Relaxed structures: GaSb/In0.0625Al0.9375As0.5625Sb0.4375 on GaSb(001)

Each layer is strained to the substrate's lattice, and an alloy is one quasirandom cell.

Bulk In0.0625Al0.9375As0.5625Sb0.4375, strained in its (001) plane (15 Al, 9 As, 1 In and 7 Sb atoms), relaxed in r2SCAN+rVV10:
32
Lattice="8.6394 0 0 0 8.6394 0 0 0 11.3795" pbc="T T T"
Al 4.418 4.194 0.695
Al 4.333 0.108 0.833
Al 8.515 4.311 0.808
In 8.636 0.004 0.932
Sb 2.185 4.294 2.184
As 6.428 4.283 2.206
As 2.296 0.041 2.27
As 6.35 0.03 2.282
Al 6.349 6.489 3.517
Al 6.448 2.141 3.607
Al 2.3 6.587 3.581
Al 2.185 2.066 3.676
As 8.624 2.096 4.932
Sb 8.63 6.517 4.948
As 4.332 2.129 4.971
As 4.34 6.52 4.982
Al 4.32 4.316 6.191
Al 0.002 4.183 6.282
Al 4.335 0.019 6.362
Al 8.625 0.112 6.452
As 6.445 0.047 7.741
As 2.194 0.044 7.752
Sb 2.203 4.288 7.76
Sb 6.439 4.289 7.758
Al 2.184 6.592 9.136
Al 6.456 6.611 9.107
Al 6.349 2.042 9.223
Al 2.299 2.06 9.248
Sb 8.626 2.19 10.613
Sb 8.621 6.448 10.618
As 4.342 2.095 10.701
Sb 4.338 6.525 10.703

A superlattice of the two layers (22 Al, 15 As, 24 Ga, 2 In and 33 Sb atoms), relaxed in r2SCAN:
96
Lattice="8.6394 0 0 0 8.6394 0 0 0 35.4165" pbc="T T T"
Ga 4.349 0.011 0.716
Ga 8.638 4.226 0.736
Ga 4.322 4.31 0.73
Ga 8.609 0.093 0.759
Sb 2.168 0.016 2.242
Sb 6.469 0.019 2.297
Sb 2.162 4.301 2.263
Sb 6.478 4.302 2.269
Ga 2.181 2.152 3.805
Ga 6.459 2.168 3.827
Ga 2.154 6.484 3.77
Ga 6.485 6.473 3.79
Sb 0.005 2.161 5.325
Sb 0.004 6.479 5.323
Sb 4.316 6.477 5.318
Sb 4.315 2.162 5.364
Ga 0 0 6.857
Ga 0.002 4.32 6.862
Ga 4.317 4.33 6.877
Ga 4.319 8.63 6.871
Sb 2.156 4.323 8.402
Sb 6.483 4.323 8.404
Sb 2.154 8.636 8.397
Sb 6.485 8.636 8.398
Ga 2.155 2.159 9.929
Ga 6.483 2.155 9.936
Ga 2.154 6.481 9.933
Ga 6.485 6.484 9.94
Sb 0.004 2.16 11.477
Sb 4.314 2.152 11.46
Sb 0.005 6.479 11.475
Sb 4.314 6.487 11.461
Ga 4.304 0 13.01
Ga 0 4.323 13.015
Ga 4.319 4.319 12.976
Ga 0.013 8.636 13.011
Sb 2.179 4.323 14.529
Sb 6.46 4.323 14.523
Sb 6.479 8.638 14.513
Sb 2.158 8.635 14.577
Ga 6.469 2.151 16.037
Ga 2.172 2.183 16.085
Ga 2.185 6.454 16.103
Ga 6.453 6.491 16.05
Sb 4.345 2.145 17.609
Sb 8.615 2.238 17.569
Sb 8.613 6.397 17.566
Sb 4.345 6.493 17.657
Al 4.331 0.025 19.223
Al 4.435 4.295 19.161
Al 8.511 4.32 19.201
In 8.634 8.634 19.22
As 2.27 0.02 20.633
As 6.373 0.013 20.646
Sb 2.172 4.307 20.597
As 6.453 4.302 20.641
Al 6.373 6.503 21.937
Al 6.451 2.128 21.995
Al 2.278 6.594 21.995
Al 2.184 2.052 22.053
As 8.627 2.088 23.33
As 4.331 2.119 23.358
As 4.338 6.526 23.377
Sb 8.632 6.522 23.387
Al 4.32 4.313 24.588
Al 0.002 4.173 24.694
Al 4.334 0.019 24.769
Al 8.626 0.118 24.872
As 2.197 0.047 26.167
As 6.443 0.049 26.154
Sb 2.207 4.284 26.172
Sb 6.436 4.285 26.169
Al 6.455 6.613 27.523
Al 6.347 2.039 27.643
Al 2.184 6.593 27.551
Al 2.301 2.056 27.667
Sb 8.626 2.181 29.036
Sb 8.621 6.457 29.038
As 4.342 2.087 29.122
Sb 4.337 6.532 29.123
Al 4.416 4.192 30.481
Al 8.516 4.312 30.596
Al 4.331 0.11 30.654
In 8.636 0.003 30.759
Sb 2.188 4.292 31.969
As 6.425 4.282 31.982
As 2.302 0.045 32.113
As 6.342 0.033 32.12
Al 6.336 6.46 33.315
Al 6.447 2.173 33.421
Al 2.315 6.562 33.392
Al 2.185 2.096 33.501
As 8.618 2.148 34.746
Sb 8.626 6.49 34.718
As 4.336 2.171 34.797
As 4.345 6.471 34.803
